Relaxed point defects in Si2BAs (I-42d)

Each is one defect in a periodic cell, named by the atoms that it adds and removes. Nearby atoms may have rearranged, and its site needn't be the most stable one. Unless it was free, the lattice is the bulk crystal's, which may come from another functional.

One interstitial As atom (As13B12Si24, atomic moments summing to 0.5 μB), loosely relaxed in r2SCAN:
49
Lattice="2.5426 -7.6278 -5.0219 2.5426 7.6278 -5.0219 7.6278 -2.5426 5.0219" pbc="T T T"
B 5.099 -2.553 -7.542
Si 6.362 -1.574 -6.289
Si 3.833 1.588 -6.29
Si 3.897 -3.466 -6.227
B 7.643 -2.517 -5.051
As 5.134 -5.092 -5.017
B 2.58 -2.581 -5.028
As 5.092 -0.001 -5.037
B 2.573 2.517 -5.021
B 2.553 7.567 -5
Si 8.191 -5.882 -4.073
Si 3.508 -6.364 -3.776
Si 6.714 -3.79 -3.761
Si 3.541 -1.327 -3.784
Si 8.597 -1.259 -3.785
Si 6.68 1.274 -3.785
Si 3.512 3.811 -3.776
Si 11.757 -3.829 -3.736
As 5.083 -2.579 -2.56
As 5.094 -7.613 -2.522
B 2.559 -5.093 -2.526
As 10.179 -2.542 -2.511
B 2.603 -0.125 -2.539
B 7.632 -0.003 -2.547
As 10.153 2.502 -2.498
As 5.105 2.565 -2.541
B 7.592 -5.015 -2.428
Si 8.967 -4.176 -1.257
Si 3.828 -4.146 -1.266
Si 1.277 -1.002 -1.273
Si 6.366 -1.001 -1.344
Si 3.794 0.964 -1.348
Si 6.363 4.239 -1.348
Si 8.897 -9.274 -1.209
Si 6.355 -6.038 -1.239
Si 8.82 0.909 -1.173
B 5.011 0.011 -0.109
As 7.59 2.697 -0.095
As 7.659 -7.628 -0.017
B 5.088 -5.085 -0.001
As 2.558 -2.551 -0.017
As 7.681 -2.602 -0.043
As 7.08 0.038 0.839
Si 6.07 -3.812 1.238
Si 9.374 -1.405 1.247
Si 4.122 -1.231 1.223
Si 9.229 -6.363 1.258
B 5.121 -2.479 2.434
As 8.049 -0.306 2.9
